Relaxed surfaces of Au3In (Pmmn)

Miller indices refer to the conventional cell with roughly a = 4.7 Å, b = 6.0 Å, c = 5.1 Å. A slab's termination, or an adsorbate's site, needn't be the most stable one. Unless it was free, the lattice is the bulk crystal's, which may come from another functional.

A (001) slab (18 Au and 6 In atoms), relaxed in PBEsol with the first 8 atoms held:
24
Lattice="4.7234 0 0 0 5.891 0 0 0 28.0826" pbc="T T F"
Au 1.181 2.956 12.315
Au 1.181 5.881 12.315
Au 3.543 1.473 13.2
In 3.543 4.418 13.181
In 1.181 1.473 14.901
Au 1.181 4.418 14.882
Au 3.543 0.01 15.768
Au 3.543 2.935 15.768
Au 1.181 0.012 7.347
Au 1.181 2.933 7.347
In 3.543 4.418 7.699
Au 3.543 1.473 7.8
In 1.181 1.473 9.796
Au 1.181 4.418 9.851
Au 3.543 0.003 10.549
Au 3.543 2.943 10.549
Au 1.181 2.948 17.533
Au 1.181 5.888 17.533
Au 3.543 1.473 18.231
In 3.543 4.418 18.287
Au 1.181 4.418 20.282
In 1.181 1.473 20.383
Au 3.543 2.958 20.735
Au 3.543 5.879 20.735

A (001) slab (18 Au and 6 In atoms), relaxed in PBEsol with the first 8 atoms held:
24
Lattice="4.7234 0 0 0 5.891 0 0 0 28.0918" pbc="T T F"
In 1.181 1.473 12.334
Au 1.181 4.418 12.315
Au 3.543 0.01 13.2
Au 3.543 2.935 13.2
Au 1.181 2.956 14.892
Au 1.181 5.881 14.892
Au 3.543 1.473 15.777
In 3.543 4.418 15.758
In 1.181 1.473 7.263
Au 1.181 4.418 7.367
Au 3.543 0.001 7.893
Au 3.543 2.945 7.893
Au 1.181 0.013 9.822
Au 1.181 2.932 9.822
Au 3.543 1.473 10.556
In 3.543 4.418 10.565
In 1.181 1.473 17.527
Au 1.181 4.418 17.536
Au 3.543 2.959 18.27
Au 3.543 5.878 18.27
Au 1.181 2.946 20.199
Au 1.181 5.89 20.199
Au 3.543 1.473 20.724
In 3.543 4.418 20.829

A (021) slab (30 Au and 10 In atoms), relaxed in PBEsol:
40
Lattice="4.7234 0 0 0 11.8564 0 0 0 25.4232" pbc="T T F"
In 3.543 6.025 7.251
Au 3.543 0.033 7.362
Au 3.543 2.998 7.414
Au 3.543 8.967 7.367
In 1.181 1.545 7.589
Au 1.181 4.534 7.799
Au 1.181 10.42 7.808
Au 1.181 7.492 7.9
Au 3.543 4.51 9.82
In 3.543 10.414 9.786
Au 3.543 1.54 9.883
Au 3.543 7.435 9.874
Au 1.181 0.062 10.473
Au 1.181 2.977 10.461
In 1.181 5.964 10.486
Au 1.181 8.965 10.531
Au 3.543 0.011 12.347
In 3.543 2.977 12.332
Au 3.543 5.973 12.373
Au 3.543 8.944 12.367
Au 1.181 1.527 13.076
Au 1.181 4.45 13.056
Au 1.181 7.421 13.05
In 1.181 10.417 13.091
Au 3.543 1.476 14.95
Au 3.543 4.429 14.892
In 3.543 7.43 14.937
Au 3.543 10.417 14.963
Au 1.181 5.959 15.549
Au 1.181 11.854 15.54
In 1.181 2.98 15.637
Au 1.181 8.884 15.603
Au 3.543 5.902 17.523
Au 3.543 2.974 17.615
Au 3.543 8.86 17.624
In 3.543 11.849 17.834
Au 1.181 10.396 18.009
Au 1.181 1.505 18.061
Au 1.181 4.427 18.056
In 1.181 7.369 18.172

A (100) slab (18 Au and 6 In atoms), relaxed in PBEsol:
24
Lattice="5.1447 0 0 0 5.891 0 0 0 26.1486" pbc="T T F"
In 0.813 4.418 6.97
Au 3.407 0.014 7.177
Au 0.83 1.473 7.171
Au 3.407 2.931 7.177
In 4.29 1.473 9.52
Au 1.712 2.971 9.534
Au 1.712 5.865 9.534
Au 4.315 4.418 9.553
Au 3.41 0.015 11.886
Au 0.843 1.473 11.915
Au 3.41 2.931 11.886
In 0.858 4.418 11.9
In 4.287 1.473 14.249
Au 4.301 4.418 14.234
Au 1.734 2.96 14.263
Au 1.734 5.876 14.263
Au 3.433 0.026 16.614
Au 0.83 1.473 16.596
Au 3.433 2.92 16.614
In 0.854 4.418 16.629
Au 1.738 2.96 18.972
Au 4.315 4.418 18.978
Au 1.738 5.877 18.972
In 4.332 1.473 19.179

A (010) slab (36 Au and 12 In atoms), relaxed in PBEsol:
48
Lattice="4.7234 0 0 0 10.2893 0 0 0 32.0131" pbc="T T F"
In 1.181 0.672 7.325
Au 3.543 9.452 7.37
Au 1.181 8.244 8.189
Au 3.543 1.732 8.597
Au 1.181 3.226 8.769
Au 3.543 6.977 8.775
In 3.543 4.304 9.812
Au 1.181 5.908 9.863
In 3.543 9.498 10.183
Au 1.181 0.828 10.291
Au 1.181 8.505 11.452
Au 1.181 3.503 11.636
Au 3.543 6.874 11.62
Au 3.543 1.841 11.658
Au 3.543 4.376 13.001
In 1.181 6.061 12.989
In 1.181 0.878 13.123
Au 3.543 9.48 13.078
Au 3.543 6.914 14.516
Au 1.181 8.588 14.527
Au 3.543 1.797 14.565
Au 1.181 3.461 14.553
Au 1.181 0.871 16.045
In 3.543 4.335 16.003
Au 1.181 6.016 15.968
In 3.543 9.48 16.01
Au 3.543 6.942 17.448
Au 3.543 1.77 17.498
Au 1.181 3.444 17.486
Au 1.181 8.606 17.46
Au 3.543 4.336 18.935
In 1.181 6.023 18.89
In 1.181 0.916 19.024
Au 3.543 9.521 19.012
Au 3.543 1.729 20.393
Au 3.543 6.986 20.355
Au 1.181 8.648 20.377
Au 1.181 3.36 20.561
Au 1.181 5.973 21.722
In 3.543 4.354 21.83
Au 1.181 0.763 22.15
In 3.543 9.448 22.201
Au 3.543 1.832 23.238
Au 1.181 8.371 23.244
Au 3.543 6.876 23.416
Au 1.181 3.099 23.824
Au 3.543 4.307 24.643
In 1.181 5.817 24.689
